Relaxed structures: F-43m CdSe(100) on Pm-3m SrTiO3(100)

4 cells of CdSe(100) on 5 of SrTiO3(100), with [01-1] along [012]; the film is strained by +1.0% and +1.0% in the plane and −1.4% along its normal. The learned potential PET-MAD placed the film on the substrate, for up to three pairs of terminations. DFT then relaxed up to 6 Å on each side of the interface, with the rest of the substrate held and the rest of the film rigid, and the same atoms of each slab alone.

The interface (32 Cd, 75 O, 32 Se, 25 Sr and 25 Ti atoms), relaxed in r2SCAN+rVV10:
189
Lattice="3.902 7.804 0 -7.804 3.902 0 0 0 56" pbc="T T F"
O -3.856 1.979 7.178
O 0.046 1.979 7.178
O -5.815 3.936 7.172
O -1.913 3.936 7.172
O -3.856 5.881 7.178
O 0.046 5.881 7.178
O -5.815 7.838 7.172
O -1.913 7.838 7.172
O 1.989 7.838 7.172
O -3.856 9.783 7.178
Ti -2.012 1.905 7.266
Ti -5.914 5.807 7.266
Ti -2.012 5.807 7.266
Ti 1.89 5.807 7.266
Ti -2.012 9.709 7.266
Sr -3.937 3.886 9.006
Sr -0.035 3.886 9.006
Sr -3.937 7.788 9.006
Sr -0.035 7.788 9.006
Sr 3.867 7.788 9.006
O -1.932 1.957 9.106
O -5.834 5.859 9.106
O -1.932 5.859 9.106
O 1.97 5.859 9.106
O -1.932 9.761 9.106
Ti -1.994 1.948 11.074
O -3.88 1.952 11.057
O 0.022 1.952 11.057
O -5.825 3.902 11.057
O -1.923 3.902 11.057
Ti -5.896 5.85 11.074
Ti -1.994 5.85 11.074
Ti 1.908 5.85 11.074
O -3.88 5.854 11.057
O 0.022 5.854 11.057
O -5.825 7.804 11.057
O -1.923 7.804 11.057
O 1.979 7.804 11.057
O -3.88 9.755 11.057
Ti -1.994 9.752 11.074
Sr 0 0 12.996
O -1.951 1.951 12.996
Sr -3.902 3.902 12.996
Sr 0 3.902 12.996
O -5.853 5.853 12.996
O -1.951 5.853 12.996
O 1.951 5.853 12.996
Sr -3.902 7.804 12.996
Sr 0 7.804 12.996
O -1.951 9.755 12.996
O -3.902 1.951 14.947
Ti -1.951 1.951 14.947
O 0 1.951 14.947
O -5.853 3.902 14.947
O -1.951 3.902 14.947
O 1.951 3.902 14.947
Ti -5.853 5.853 14.947
O -3.902 5.853 14.947
Ti -1.951 5.853 14.947
O 0 5.853 14.947
Ti 1.951 5.853 14.947
O -1.951 7.804 14.947
O 1.951 7.804 14.947
O -3.902 9.755 14.947
Ti -1.951 9.755 14.947
Sr 0 0 16.898
O -1.951 1.951 16.898
Sr -3.902 3.902 16.898
Sr 0 3.902 16.898
O -5.853 5.853 16.898
O -1.951 5.853 16.898
O 1.951 5.853 16.898
Sr -3.902 7.804 16.898
Sr 0 7.804 16.898
O -1.951 9.755 16.898
O -3.902 1.951 18.849
Ti -1.951 1.951 18.849
O 0 1.951 18.849
O -5.853 3.902 18.849
O -1.951 3.902 18.849
O 1.951 3.902 18.849
Ti -5.853 5.853 18.849
O -3.902 5.853 18.849
Ti -1.951 5.853 18.849
O 0 5.853 18.849
Ti 1.951 5.853 18.849
O -1.951 7.804 18.849
O 1.951 7.804 18.849
O -3.902 9.755 18.849
Ti -1.951 9.755 18.849
Sr -0.001 0 20.767
O -1.97 1.951 20.833
Sr -3.896 3.935 20.765
Sr 0.01 3.92 20.759
O -5.876 5.815 20.767
O -1.953 5.851 20.768
O 1.975 5.887 20.763
Sr -3.914 7.78 20.76
Sr -0.004 7.767 20.764
O -1.932 9.757 20.837
O 1.95 3.901 22.653
O -3.892 5.841 22.674
O -0.013 5.855 22.67
Ti -1.951 1.947 22.763
O -0.011 1.945 22.791
O -5.86 3.886 22.79
O -1.944 3.875 22.791
Ti -5.851 5.845 22.783
Ti -1.953 5.847 22.815
Ti 1.949 5.852 22.777
O -1.957 7.823 22.79
O 1.958 7.814 22.766
Ti -1.949 9.746 22.761
O -3.889 9.754 22.794
O 0 9.752 22.848
Sr 0.07 3.928 24.511
Sr -3.973 7.769 24.519
Sr -3.916 3.946 24.576
O 1.839 5.793 24.61
O -5.748 5.939 24.618
Sr 0.016 7.742 24.563
Sr -3.9 11.693 24.59
O -1.955 5.845 24.661
O -1.92 1.884 24.835
O -1.976 9.797 24.849
Cd -1.646 2.251 26.974
Cd -2.224 9.325 26.966
Se 0.815 1.759 27.538
Se -4.734 9.606 27.53
Se -0.503 7.575 27.73
Se -3.424 3.913 27.756
Cd -5.85 7.644 29.042
Cd -1.946 5.744 29.104
Cd -3.933 11.542 29.157
Cd -0.003 9.624 29.388
Se 0.007 4.716 30.617
Se -3.919 6.691 30.635
Se 1.989 8.616 30.736
Se -2.017 10.602 30.733
Cd -0.984 2.777 32.178
Cd -4.886 4.728 32.178
Cd 0.967 6.679 32.178
Cd -2.935 8.63 32.178
Se -2.935 3.753 33.685
Se -6.837 5.704 33.685
Se -0.984 7.655 33.685
Se -4.886 9.606 33.685
Cd -1.96 5.704 35.192
Cd -5.862 7.655 35.192
Cd -0.009 9.606 35.192
Cd -3.911 11.557 35.192
Se -0.009 4.728 36.7
Se -3.911 6.679 36.7
Se 1.942 8.63 36.7
Se -1.96 10.581 36.7
Cd -0.984 2.777 38.207
Cd -4.886 4.728 38.207
Cd 0.967 6.679 38.207
Cd -2.935 8.63 38.207
Se -2.935 3.753 39.714
Se -6.837 5.704 39.714
Se -0.984 7.655 39.714
Se -4.886 9.606 39.714
Cd -1.96 5.704 41.221
Cd -5.862 7.655 41.221
Cd -0.009 9.606 41.221
Cd -3.911 11.557 41.221
Se -0.009 4.728 42.728
Se -3.911 6.679 42.728
Se 1.942 8.63 42.728
Se -1.96 10.581 42.728
Cd -0.984 2.777 44.235
Cd -4.886 4.728 44.235
Cd 0.967 6.679 44.235
Cd -2.935 8.63 44.235
Se -2.948 3.759 45.732
Se -6.827 5.694 45.73
Se -0.974 7.645 45.73
Se -4.899 9.612 45.732
Cd -1.957 5.701 47.262
Cd -5.864 7.652 47.259
Cd -0.011 9.603 47.259
Cd -3.908 11.554 47.262
Se -1.838 1.069 48.793
Se -0.125 4.495 48.8
Se -3.789 6.922 48.793
Se -2.076 10.348 48.8
Cd -4.878 4.731 48.894
Cd 0.975 6.682 48.894

The strained slab of F-43m CdSe(100) alone (32 Cd and 32 Se atoms), relaxed in r2SCAN+rVV10:
64
Lattice="3.902 7.804 0 -7.804 3.902 0 0 0 34.56" pbc="T T F"
Cd -0.991 2.734 6.574
Cd -2.942 8.588 6.575
Se -3.185 3.832 6.686
Se -6.599 5.54 6.685
Se 2.668 5.784 6.686
Se -0.747 7.49 6.685
Cd -1.965 5.661 8.231
Cd -5.867 7.612 8.23
Cd -0.014 9.562 8.231
Cd -3.914 11.514 8.231
Se -0.019 4.673 9.754
Se -3.908 6.651 9.753
Se 1.945 8.601 9.753
Se -1.97 10.525 9.754
Cd -0.984 2.733 11.254
Cd -4.886 4.684 11.254
Cd 0.967 6.635 11.254
Cd -2.935 8.586 11.254
Se -2.935 3.708 12.761
Se -6.837 5.659 12.761
Se -0.984 7.61 12.761
Se -4.886 9.561 12.761
Cd -1.959 5.659 14.268
Cd -5.861 7.61 14.268
Cd -0.008 9.561 14.268
Cd -3.91 11.512 14.268
Se -0.008 4.684 15.775
Se -3.91 6.635 15.775
Se 1.943 8.586 15.775
Se -1.959 10.537 15.775
Cd -0.984 2.733 17.283
Cd -4.886 4.684 17.283
Cd 0.967 6.635 17.283
Cd -2.935 8.586 17.283
Se -2.935 3.708 18.79
Se -6.837 5.659 18.79
Se -0.984 7.61 18.79
Se -4.886 9.561 18.79
Cd -1.959 5.659 20.297
Cd -5.861 7.61 20.297
Cd -0.008 9.561 20.297
Cd -3.91 11.512 20.297
Se -0.008 4.684 21.804
Se -3.91 6.635 21.804
Se 1.943 8.586 21.804
Se -1.959 10.537 21.804
Cd -0.984 2.733 23.311
Cd -4.886 4.684 23.311
Cd 0.967 6.635 23.311
Cd -2.935 8.586 23.311
Se -2.947 3.714 24.807
Se -6.827 5.65 24.806
Se -0.974 7.601 24.806
Se -4.898 9.567 24.807
Cd -1.957 5.657 26.338
Cd -5.864 7.608 26.335
Cd -0.011 9.559 26.335
Cd -3.908 11.509 26.338
Se -1.838 1.025 27.868
Se -0.125 4.45 27.876
Se -3.789 6.878 27.868
Se -2.076 10.303 27.876
Cd -4.878 4.687 27.97
Cd 0.975 6.638 27.97

The interface (32 Cd, 75 O, 32 Se, 25 Sr and 25 Ti atoms), relaxed in r2SCAN+rVV10:
189
Lattice="3.902 7.804 0 -7.804 3.902 0 0 0 56" pbc="T T F"
O -1.954 1.948 7.252
O -5.856 5.85 7.252
O -1.954 5.85 7.252
O 1.948 5.85 7.252
O -1.954 9.752 7.252
Sr -7.8 3.904 7.461
Sr -3.898 3.904 7.461
Sr 0.004 3.904 7.461
Sr -3.898 7.806 7.461
Sr 0.004 7.806 7.461
O -0.001 1.949 9.199
Ti -1.95 1.952 9.153
O -5.854 3.9 9.198
O -1.952 3.9 9.198
O 1.95 3.9 9.198
Ti -5.852 5.854 9.153
O -3.903 5.851 9.199
Ti -1.95 5.854 9.153
O -0.001 5.851 9.199
Ti 1.952 5.854 9.153
O -1.952 7.802 9.198
O 1.95 7.802 9.198
O -3.903 9.753 9.199
Ti -1.95 9.756 9.153
O -0.001 9.753 9.199
O -1.952 1.949 11.164
Sr -7.802 3.903 11.206
Sr -3.9 3.903 11.206
Sr 0.002 3.903 11.206
O -5.854 5.851 11.164
O -1.952 5.851 11.164
O 1.95 5.851 11.164
Sr -3.9 7.805 11.206
Sr 0.002 7.805 11.206
O -1.952 9.753 11.164
O -3.902 1.951 13.099
Ti -1.951 1.951 13.099
O 0 1.951 13.099
O -5.853 3.902 13.099
O -1.951 3.902 13.099
O 1.951 3.902 13.099
Ti -5.853 5.853 13.099
O -3.902 5.853 13.099
Ti -1.951 5.853 13.099
O 0 5.853 13.099
Ti 1.951 5.853 13.099
O -1.951 7.804 13.099
O 1.951 7.804 13.099
O -3.902 9.755 13.099
Ti -1.951 9.755 13.099
Sr 0 0 15.05
O -1.951 1.951 15.05
Sr -3.902 3.902 15.05
Sr 0 3.902 15.05
O -5.853 5.853 15.05
O -1.951 5.853 15.05
O 1.951 5.853 15.05
Sr -3.902 7.804 15.05
Sr 0 7.804 15.05
O -1.951 9.755 15.05
O -3.902 1.951 17.001
Ti -1.951 1.951 17.001
O 0 1.951 17.001
O -5.853 3.902 17.001
O -1.951 3.902 17.001
O 1.951 3.902 17.001
Ti -5.853 5.853 17.001
O -3.902 5.853 17.001
Ti -1.951 5.853 17.001
O 0 5.853 17.001
Ti 1.951 5.853 17.001
O -1.951 7.804 17.001
O 1.951 7.804 17.001
O -3.902 9.755 17.001
Ti -1.951 9.755 17.001
Sr 0 0 18.952
O -1.951 1.951 18.952
Sr -3.902 3.902 18.952
Sr 0 3.902 18.952
O -5.853 5.853 18.952
O -1.951 5.853 18.952
O 1.951 5.853 18.952
Sr -3.902 7.804 18.952
Sr 0 7.804 18.952
O -1.951 9.755 18.952
O -3.9 5.866 20.82
Ti -1.957 1.928 20.902
O -3.897 1.964 20.869
O 0.009 1.954 20.945
O -5.845 3.92 20.911
O -1.93 3.91 20.863
O 1.945 3.917 20.866
Ti -5.855 5.828 20.889
Ti -1.984 5.827 20.871
Ti 1.933 5.819 20.914
O -1.94 7.809 20.908
O 1.96 7.818 20.915
Ti -1.965 9.729 20.869
O -3.884 9.764 20.884
O 0 5.876 20.952
O -2.102 5.785 22.827
O -5.728 5.958 22.846
Sr 0.01 7.806 22.844
O -1.904 9.781 22.832
O -2.02 2.019 22.873
Sr -3.89 3.846 22.879
Sr -0.033 3.861 22.898
O 2.039 5.833 22.858
Sr -3.953 7.823 22.91
Sr -3.918 11.628 22.916
O -0.028 5.867 24.535
O 0.039 1.958 24.584
O -5.806 3.939 24.583
O -1.88 7.825 24.552
Ti -5.881 5.737 24.701
Ti -2.049 5.856 24.666
O 1.96 7.823 24.71
Ti -1.946 9.664 24.677
Ti -1.886 1.828 24.791
Ti 1.743 5.831 24.788
O -3.874 2.028 24.949
O -2.001 4.002 24.867
O 1.978 3.956 24.889
O -3.897 5.971 24.898
O -3.793 9.738 24.885
Cd -3.443 3.518 26.714
Cd -4.353 8.257 26.675
Se -1.324 2.179 27.45
Se 1.413 5.857 27.467
Se -5.476 4.584 27.714
Se -2.197 7.63 27.774
Cd 0.015 4.049 28.834
Cd 1.918 7.961 29.016
Cd -1.973 10.001 29.052
Cd -3.846 6.081 29.26
Se -1.824 5.003 30.556
Se -5.912 7.081 30.567
Se 0.011 8.998 30.551
Se -3.924 10.944 30.56
Cd -2.905 3.126 32.054
Cd -6.807 5.077 32.054
Cd -0.954 7.028 32.054
Cd -4.856 8.979 32.054
Se -0.954 2.151 33.561
Se -4.856 4.102 33.561
Se 0.997 6.053 33.561
Se -2.905 8.004 33.561
Cd 0.021 4.102 35.068
Cd -3.881 6.053 35.068
Cd 1.972 8.004 35.068
Cd -1.93 9.955 35.068
Se -1.93 5.077 36.575
Se -5.832 7.028 36.575
Se 0.021 8.979 36.575
Se -3.881 10.93 36.575
Cd -2.905 3.126 38.082
Cd -6.807 5.077 38.082
Cd -0.954 7.028 38.082
Cd -4.856 8.979 38.082
Se -0.954 2.151 39.589
Se -4.856 4.102 39.589
Se 0.997 6.053 39.589
Se -2.905 8.004 39.589
Cd 0.021 4.102 41.096
Cd -3.881 6.053 41.096
Cd 1.972 8.004 41.096
Cd -1.93 9.955 41.096
Se -1.93 5.077 42.604
Se -5.832 7.028 42.604
Se 0.021 8.979 42.604
Se -3.881 10.93 42.604
Cd -2.905 3.126 44.111
Cd -6.807 5.077 44.111
Cd -0.954 7.028 44.111
Cd -4.856 8.979 44.111
Se -0.944 2.141 45.606
Se -4.869 4.108 45.607
Se 0.984 6.059 45.607
Se -2.895 7.994 45.606
Cd 0.019 4.099 47.135
Cd -3.878 6.05 47.138
Cd 1.975 8.001 47.138
Cd -1.932 9.952 47.135
Se -2.047 4.844 48.675
Se -5.711 7.271 48.668
Se 0.142 9.222 48.668
Se -3.998 10.697 48.675
Cd -6.8 5.08 48.77
Cd -0.947 7.031 48.77

The interface (32 Cd, 75 O, 32 Se, 25 Sr and 25 Ti atoms), relaxed in r2SCAN+rVV10:
189
Lattice="3.902 7.804 0 -7.804 3.902 0 0 0 60.48" pbc="T T F"
O -3.856 1.979 7.91
O 0.046 1.979 7.91
O -5.815 3.936 7.903
O -1.913 3.936 7.903
O -3.856 5.881 7.91
O 0.046 5.881 7.91
O -5.815 7.838 7.903
O -1.913 7.838 7.903
O 1.989 7.838 7.903
O -3.856 9.783 7.91
Ti -2.012 1.905 7.997
Ti -5.914 5.807 7.997
Ti -2.012 5.807 7.997
Ti 1.89 5.807 7.997
Ti -2.012 9.709 7.997
Sr -3.937 3.886 9.737
Sr -0.035 3.886 9.737
Sr -3.937 7.788 9.737
Sr -0.035 7.788 9.737
Sr 3.867 7.788 9.737
O -1.932 1.957 9.838
O -5.834 5.859 9.838
O -1.932 5.859 9.838
O 1.97 5.859 9.838
O -1.932 9.761 9.838
Ti -1.994 1.948 11.806
O -3.88 1.952 11.788
O 0.022 1.952 11.788
O -5.825 3.902 11.789
O -1.923 3.902 11.789
Ti -5.896 5.85 11.806
Ti -1.994 5.85 11.806
Ti 1.908 5.85 11.806
O -3.88 5.854 11.788
O 0.022 5.854 11.788
O -5.825 7.804 11.789
O -1.923 7.804 11.789
O 1.979 7.804 11.789
O -3.88 9.755 11.788
Ti -1.994 9.752 11.806
Sr 0 0 13.727
O -1.951 1.951 13.727
Sr -3.902 3.902 13.727
Sr 0 3.902 13.727
O -5.853 5.853 13.727
O -1.951 5.853 13.727
O 1.951 5.853 13.727
Sr -3.902 7.804 13.727
Sr 0 7.804 13.727
O -1.951 9.755 13.727
O -3.902 1.951 15.678
Ti -1.951 1.951 15.678
O 0 1.951 15.678
O -5.853 3.902 15.678
O -1.951 3.902 15.678
O 1.951 3.902 15.678
Ti -5.853 5.853 15.678
O -3.902 5.853 15.678
Ti -1.951 5.853 15.678
O 0 5.853 15.678
Ti 1.951 5.853 15.678
O -1.951 7.804 15.678
O 1.951 7.804 15.678
O -3.902 9.755 15.678
Ti -1.951 9.755 15.678
Sr 0 0 17.629
O -1.951 1.951 17.629
Sr -3.902 3.902 17.629
Sr 0 3.902 17.629
O -5.853 5.853 17.629
O -1.951 5.853 17.629
O 1.951 5.853 17.629
Sr -3.902 7.804 17.629
Sr 0 7.804 17.629
O -1.951 9.755 17.629
O -3.902 1.951 19.58
Ti -1.951 1.951 19.58
O 0 1.951 19.58
O -5.853 3.902 19.58
O -1.951 3.902 19.58
O 1.951 3.902 19.58
Ti -5.853 5.853 19.58
O -3.902 5.853 19.58
Ti -1.951 5.853 19.58
O 0 5.853 19.58
Ti 1.951 5.853 19.58
O -1.951 7.804 19.58
O 1.951 7.804 19.58
O -3.902 9.755 19.58
Ti -1.951 9.755 19.58
Sr 0.001 0 21.489
O -1.966 1.933 21.514
Sr -3.898 3.9 21.49
Sr -0.004 3.906 21.486
O -5.836 5.835 21.511
O -1.967 5.865 21.51
O 1.966 5.872 21.512
Sr -3.894 7.809 21.488
Sr -0.001 7.81 21.49
O -1.947 9.756 21.52
O -0.003 1.944 23.434
O -1.954 3.909 23.445
O 0.006 5.861 23.434
O -5.845 7.796 23.429
Ti -1.945 1.96 23.535
O -5.837 3.9 23.485
Ti -5.851 5.859 23.509
O -3.901 5.855 23.523
Ti -1.942 5.861 23.529
Ti 1.951 5.859 23.522
O -1.96 7.809 23.482
O 1.952 7.804 23.538
O 0.003 9.747 23.498
O -3.899 9.768 23.487
Ti -1.945 9.765 23.54
Sr 0.011 3.905 25.216
Sr -3.917 7.829 25.233
Sr -7.777 3.922 25.252
Sr -3.87 3.913 25.255
Sr -0.023 7.8 25.251
O -1.916 2.037 25.426
O 1.927 5.741 25.41
O -1.873 5.847 25.415
O -5.942 5.864 25.407
O -1.957 9.751 25.448
Se 1.915 7.538 27.94
Se -4.551 5.878 28.008
Cd -1.536 1.363 29.79
Cd 1.418 5.922 29.793
Cd -3.031 6.865 29.753
Cd -4.98 4.254 29.887
Se -3.19 2.817 31.216
Se -0.878 6.516 31.164
Se -7.154 4.732 31.273
Se -4.763 8.435 31.253
Cd -2.038 4.694 32.749
Cd -5.998 6.625 32.745
Cd -0.147 8.57 32.733
Cd -4.025 10.483 32.762
Se -0.124 3.687 34.243
Se -4.026 5.638 34.243
Se 1.827 7.589 34.243
Se -2.075 9.54 34.243
Cd -1.099 1.736 35.75
Cd -5.001 3.687 35.75
Cd 0.852 5.638 35.75
Cd -3.05 7.589 35.75
Se -3.05 2.712 37.258
Se -6.952 4.663 37.258
Se -1.099 6.614 37.258
Se -5.001 8.565 37.258
Cd -2.075 4.663 38.765
Cd -5.977 6.614 38.765
Cd -0.124 8.565 38.765
Cd -4.026 10.516 38.765
Se -0.124 3.687 40.272
Se -4.026 5.638 40.272
Se 1.827 7.589 40.272
Se -2.075 9.54 40.272
Cd -1.099 1.736 41.779
Cd -5.001 3.687 41.779
Cd 0.852 5.638 41.779
Cd -3.05 7.589 41.779
Se -3.05 2.712 43.286
Se -6.952 4.663 43.286
Se -1.099 6.614 43.286
Se -5.001 8.565 43.286
Cd -2.075 4.663 44.793
Cd -5.977 6.614 44.793
Cd -0.124 8.565 44.793
Cd -4.026 10.516 44.793
Se -0.124 3.687 46.3
Se -4.026 5.638 46.3
Se 1.827 7.589 46.3
Se -2.075 9.54 46.3
Cd -1.105 1.714 47.799
Cd -4.99 3.706 47.797
Cd 0.863 5.657 47.797
Cd -3.056 7.567 47.799
Se -3.048 2.712 49.321
Se -6.945 4.669 49.325
Se -1.092 6.62 49.325
Se -4.999 8.565 49.321
Cd 1.365 2.955 50.748
Cd -1.594 4.432 50.742
Cd -0.586 8.808 50.748
Cd -3.545 10.285 50.742
Se -0.134 3.655 52.62
Se -2.085 9.508 52.62

The strained slab of F-43m CdSe(100) alone (32 Cd and 32 Se atoms), relaxed in r2SCAN+rVV10:
64
Lattice="3.902 7.804 0 -7.804 3.902 0 0 0 38.4" pbc="T T F"
Se 1.838 7.595 6.849
Se -4.015 5.643 6.85
Cd -1.329 1.264 8.72
Cd -4.756 4.173 8.722
Cd 1.101 6.123 8.72
Cd -3.276 7.115 8.722
Se -3.041 2.717 10.151
Se -6.944 4.669 10.154
Se -1.087 6.618 10.154
Se -4.99 8.569 10.151
Cd -2.042 4.655 11.67
Cd -5.979 6.626 11.67
Cd -0.125 8.577 11.67
Cd -3.993 10.508 11.67
Se -0.109 3.688 13.172
Se -4.011 5.639 13.172
Se 1.842 7.59 13.172
Se -2.06 9.541 13.172
Cd -1.084 1.737 14.679
Cd -4.986 3.688 14.679
Cd 0.867 5.639 14.679
Cd -3.035 7.59 14.679
Se -3.035 2.713 16.186
Se -6.937 4.664 16.186
Se -1.084 6.615 16.186
Se -4.986 8.566 16.186
Cd -2.06 4.664 17.693
Cd -5.962 6.615 17.693
Cd -0.109 8.566 17.693
Cd -4.011 10.517 17.693
Se -0.109 3.688 19.2
Se -4.011 5.639 19.2
Se 1.842 7.59 19.2
Se -2.06 9.541 19.2
Cd -1.084 1.737 20.707
Cd -4.986 3.688 20.707
Cd 0.867 5.639 20.707
Cd -3.035 7.59 20.707
Se -3.035 2.713 22.215
Se -6.937 4.664 22.215
Se -1.084 6.615 22.215
Se -4.986 8.566 22.215
Cd -2.06 4.664 23.722
Cd -5.962 6.615 23.722
Cd -0.109 8.566 23.722
Cd -4.011 10.517 23.722
Se -0.109 3.688 25.229
Se -4.011 5.639 25.229
Se 1.842 7.59 25.229
Se -2.06 9.541 25.229
Cd -1.09 1.715 26.728
Cd -4.975 3.707 26.726
Cd 0.878 5.658 26.726
Cd -3.041 7.568 26.728
Se -3.033 2.713 28.25
Se -4.984 8.566 28.25
Se -6.93 4.67 28.253
Se -1.077 6.621 28.253
Cd 1.38 2.956 29.677
Cd -1.579 4.433 29.67
Cd -0.571 8.809 29.677
Cd -3.53 10.286 29.67
Se -0.119 3.656 31.549
Se -2.071 9.509 31.549
